Relaxed crystal structures

K5NaNi5(P2O7)4 (P1), relaxed in r2SCAN+U:
{"group": "P1", "cell": {"a": 7.182, "b": 9.301, "c": 10.121, "alpha": 70.41, "beta": 89.4, "gamma": 76.18}, "sites": [["K", "1a", 0, 0, 0], ["K", "1a", -0.0074, 0.0976, 0.3531], ["K", "1a", 0.0337, 0.3447, 0.6142], ["K", "1a", 0.4846, 0.5443, 0.6865], ["K", "1a", 0.9345, 0.7312, 0.7722], ["Na", "1a", 0.4342, 0.1781, 0.8563], ["Ni", "1a", 0.3517, 0.5868, 0.0564], ["Ni", "1a", 0.4893, 0.0526, 0.1834], ["Ni", "1a", 0.5703, 0.9226, 0.4984], ["Ni", "1a", 0.6302, 0.5049, 0.3048], ["Ni", "1a", 0.9922, 0.5458, 0.187], ["P", "1a", 0.1385, 0.3615, 0.9671], ["P", "1a", 0.2452, 0.7351, 0.3101], ["P", "1a", 0.3487, 0.8873, 0.7816], ["P", "1a", 0.3515, 0.2863, 0.3588], ["P", "1a", 0.6332, 0.8075, 0.0188], ["P", "1a", 0.6584, 0.2003, 0.5737], ["P", "1a", 0.7387, 0.356, 0.0597], ["P", "1a", 0.8431, 0.7332, 0.4059], ["O", "1a", 0.0643, 0.7382, 0.4164], ["O", "1a", 0.1377, 0.3498, 0.3526], ["O", "1a", 0.1406, 0.4864, 0.034], ["O", "1a", 0.1686, 0.6898, 0.1923], ["O", "1a", 0.1923, 0.4122, 0.8168], ["O", "1a", 0.2516, 0.0525, 0.7738], ["O", "1a", 0.2484, 0.7661, 0.8727], ["O", "1a", 0.2511, 0.1974, 0.0555], ["O", "1a", 0.2709, 0.9008, 0.2608], ["O", "1a", 0.3867, 0.8659, 0.6394], ["O", "1a", 0.4125, 0.6116, 0.404], ["O", "1a", 0.4074, 0.1186, 0.3513], ["O", "1a", 0.4302, 0.2623, 0.5151], ["O", "1a", 0.4481, 0.3966, 0.2504], ["O", "1a", 0.53, 0.6926, 0.1168], ["O", "1a", 0.5654, 0.8377, 0.8582], ["O", "1a", 0.5685, 0.4748, 0.9653], ["O", "1a", 0.5806, 0.9677, 0.0348], ["O", "1a", 0.6671, 0.2197, 0.7146], ["O", "1a", 0.723, 0.9014, 0.3268], ["O", "1a", 0.7157, 0.1891, 0.1153], ["O", "1a", 0.7255, 0.0297, 0.5765], ["O", "1a", 0.7584, 0.3073, 0.4652], ["O", "1a", 0.7779, 0.6912, 0.555], ["O", "1a", 0.8124, 0.4071, 0.1749], ["O", "1a", 0.8344, 0.6123, 0.3374], ["O", "1a", 0.8473, 0.7406, 0.0265], ["O", "1a", 0.9153, 0.3544, 0.9546]]}

CaNi(CO3)2 (R-3), relaxed in r2SCAN+U:
{"group": "R-3", "cell": {"a": 4.787, "c": 15.904}, "sites": [["Ca", "3a", 0, 0, 0], ["Ni", "3b", 0, 0, 0.5], ["C", "6c", 0, 0, 0.2412], ["O", "18f", 0.0294, 0.282, 0.2428]]}

Ni5(SeO3)4Br2 (P-1), relaxed in r2SCAN+U:
{"group": "P-1", "cell": {"a": 6.451, "b": 7.652, "c": 7.696, "alpha": 68.07, "beta": 74.02, "gamma": 81.64}, "sites": [["Ni", "1a", 0, 0, 0], ["Ni", "2i", 0.1314, 0.6913, 0.4173], ["Ni", "2i", 0.3232, 0.8748, 0.6474], ["Se", "2i", 0.206, 0.1652, 0.23], ["Se", "2i", 0.3401, 0.3058, 0.6888], ["Br", "2i", 0.2014, 0.6649, 0.0228], ["O", "2i", 0.0413, 0.7991, 0.63], ["O", "2i", 0.1633, 0.4049, 0.5438], ["O", "2i", 0.1598, 0.9596, 0.2097], ["O", "2i", 0.2657, 0.0775, 0.7826], ["O", "2i", 0.3595, 0.0934, 0.3934], ["O", "2i", 0.4223, 0.7006, 0.4773]]}

Ni5(SO3)4Br2 (P-1), relaxed in r2SCAN+U:
{"group": "P-1", "cell": {"a": 6.251, "b": 7.599, "c": 7.501, "alpha": 67.48, "beta": 74.39, "gamma": 80.66}, "sites": [["Ni", "1a", 0, 0, 0], ["Ni", "2i", 0.1393, 0.6906, 0.4121], ["Ni", "2i", 0.3291, 0.871, 0.654], ["S", "2i", 0.1944, 0.1591, 0.2397], ["S", "2i", 0.3388, 0.2972, 0.6835], ["Br", "2i", 0.2175, 0.6667, 0.0349], ["O", "2i", 0.0366, 0.7945, 0.6385], ["O", "2i", 0.169, 0.3988, 0.5513], ["O", "2i", 0.1553, 0.9738, 0.2163], ["O", "2i", 0.2709, 0.089, 0.776], ["O", "2i", 0.3441, 0.0934, 0.3889], ["O", "2i", 0.4389, 0.7063, 0.4688]]}
